Relaxed crystal structures

CsHgCl3 (P32), relaxed in r2SCAN+rVV10:
{"group": "P3_2", "cell": {"a": 13.123, "c": 9.305}, "sites": [["Cs", "3a", 0.1016, 0.2234, 0], ["Cs", "3a", 0.1073, 0.5572, 0.6493], ["Cs", "3a", 0.4373, 0.2152, 0.6404], ["Hg", "3a", 0.1098, 0.556, 0.1509], ["Hg", "3a", 0.1116, 0.8883, 0.8196], ["Hg", "3a", 0.4462, 0.222, 0.151], ["Cl", "3a", 0.1019, 0.0445, 0.6924], ["Cl", "3a", 0.1076, 0.3873, 0.3179], ["Cl", "3a", 0.1228, 0.7586, 0.9959], ["Cl", "3a", 0.2657, 0.5728, 0.9958], ["Cl", "3a", 0.2846, 0.2231, 0.3314], ["Cl", "3a", 0.2979, 0.0809, 0.9909], ["Cl", "3a", 0.4189, 0.3969, 0.9766], ["Cl", "3a", 0.4692, 0.0614, 0.3053], ["Cl", "3a", 0.6126, 0.3862, 0.2656]]}

CsCdCl3 (P63/mmc), relaxed in r2SCAN+rVV10:
{"group": "P6_3/mmc", "cell": {"a": 7.377, "c": 18.391}, "sites": [["Cs", "2b", 0, 0, 0.25], ["Cs", "4f", "1/3", "2/3", 0.0859], ["Cd", "2a", 0, 0, 0], ["Cd", "4f", "1/3", "2/3", 0.8388], ["Cl", "6h", 0.504, 0.008, 0.25], ["Cl", "12k", 0.8341, 0.6682, 0.0819]]}

RbCdBr3 (Pnma), relaxed in r2SCAN+rVV10:
{"group": "Pnma", "cell": {"a": 9.411, "b": 4.196, "c": 15.575}, "sites": [["Rb", "4c", 0.4289, 0.25, 0.8267], ["Cd", "4c", 0.1642, 0.25, 0.0569], ["Br", "4c", 0.2865, 0.25, 0.211], ["Br", "4c", 0.1676, 0.25, 0.4953], ["Br", "4c", 0.0277, 0.25, 0.897]]}

RbHgI3 (Pnma), relaxed in r2SCAN+rVV10:
{"group": "Pnma", "cell": {"a": 10.241, "b": 4.923, "c": 15.9}, "sites": [["Rb", "4c", 0.4385, 0.25, 0.8258], ["Hg", "4c", 0.1856, 0.25, 0.0405], ["I", "4c", 0.272, 0.25, 0.2041], ["I", "4c", 0.1525, 0.25, 0.4857], ["I", "4c", 0.0415, 0.25, 0.8949]]}

RbHgI3 (P4/mmm), relaxed in r2SCAN+rVV10:
{"group": "P4/mmm", "cell": {"a": 4.632, "c": 9.111}, "sites": [["Rb", "1d", 0.5, 0.5, 0.5], ["Hg", "1a", 0, 0, 0], ["I", "1c", 0.5, 0.5, 0], ["I", "2g", 0, 0, 0.3013]]}

RbHgBr3 (P4/mmm), relaxed in r2SCAN+rVV10:
{"group": "P4/mmm", "cell": {"a": 4.337, "c": 8.449}, "sites": [["Rb", "1d", 0.5, 0.5, 0.5], ["Hg", "1a", 0, 0, 0], ["Br", "1c", 0.5, 0.5, 0], ["Br", "2g", 0, 0, 0.3016]]}

LiHgI3 (I-4), relaxed in r2SCAN+rVV10:
{"group": "I-4", "cell": {"a": 9.759, "c": 19.007}, "sites": [["Li", "8g", 0.3093, 0.4006, 0.2484], ["Li", "2d", 0, 0.5, 0.75], ["Hg", "8g", 0.2411, 0.1197, 0.0901], ["Hg", "2b", 0, 0, 0.5], ["I", "2a", 0, 0, 0], ["I", "8g", 0.4223, 0.2021, -0.0108], ["I", "8g", 0.3108, 0.8811, 0.1631], ["I", "8g", 0.0932, 0.3136, 0.1664], ["I", "4e", 0, 0, 0.338]]}

LiZnI3 (P1), relaxed in r2SCAN+rVV10:
{"group": "P1", "cell": {"a": 8.641, "b": 9.733, "c": 9.747, "alpha": 71.98, "beta": 76.64, "gamma": 63.47}, "sites": [["Li", "1a", 0.5625, 0.625, 0.5], ["Li", "1a", 0.2903, 0.1204, 0.4842], ["Li", "1a", 0.4855, 0.453, 0.1298], ["Li", "1a", 0.0449, 0.6387, 0.4985], ["Zn", "1a", 0.2347, 0.9707, 0.1618], ["Zn", "1a", 0.7092, 0.9595, 0.1648], ["Zn", "1a", 0.1597, 0.7559, 0.8043], ["Zn", "1a", 0.8701, 0.334, 0.7992], ["I", "1a", -0.0027, 0.001, -0.0124], ["I", "1a", 0.5014, 0.0004, -0.0151], ["I", "1a", 0.763, 0.5011, -0.0183], ["I", "1a", 0.234, 0.4949, -0.0116], ["I", "1a", 0.0625, 0.1718, 0.3112], ["I", "1a", 0.5868, 0.1588, 0.3263], ["I", "1a", 0.8345, 0.6674, 0.3088], ["I", "1a", 0.3326, 0.6717, 0.3124], ["I", "1a", 0.9063, 0.8511, 0.6606], ["I", "1a", 0.4186, 0.8322, 0.6752], ["I", "1a", 0.1684, 0.3301, 0.659], ["I", "1a", 0.6689, 0.3228, 0.6541]]}

LiHgI3 (P1), relaxed in r2SCAN+rVV10:
{"group": "P1", "cell": {"a": 8.808, "b": 9.749, "c": 10.071, "alpha": 72.65, "beta": 76.79, "gamma": 64.05}, "sites": [["Li", "1a", 0.5625, 0.625, 0.5], ["Li", "1a", 0.2828, 0.114, 0.5215], ["Li", "1a", 0.4894, 0.467, 0.1662], ["Li", "1a", 0.0644, 0.6285, 0.5023], ["Hg", "1a", 0.2543, 1.0397, 0.1664], ["Hg", "1a", 0.7448, 0.957, 0.1808], ["Hg", "1a", 0.1656, 0.7145, 0.8175], ["Hg", "1a", 0.8327, 0.3677, 0.8116], ["I", "1a", 1.0195, 0.0007, 0.9918], ["I", "1a", 0.5326, -0.0159, 0.9805], ["I", "1a", 0.7802, 0.4953, 1.0286], ["I", "1a", 0.2743, 0.4531, 1.0231], ["I", "1a", 0.035, 0.1676, 0.3676], ["I", "1a", 0.5613, 0.169, 0.3516], ["I", "1a", 0.8497, 0.6452, 0.332], ["I", "1a", 0.3325, 0.6818, 0.3303], ["I", "1a", 0.8937, 0.8338, 0.6734], ["I", "1a", 0.433, 0.8174, 0.6845], ["I", "1a", 0.1735, 0.3349, 0.6761], ["I", "1a", 0.6616, 0.3216, 0.6506]]}
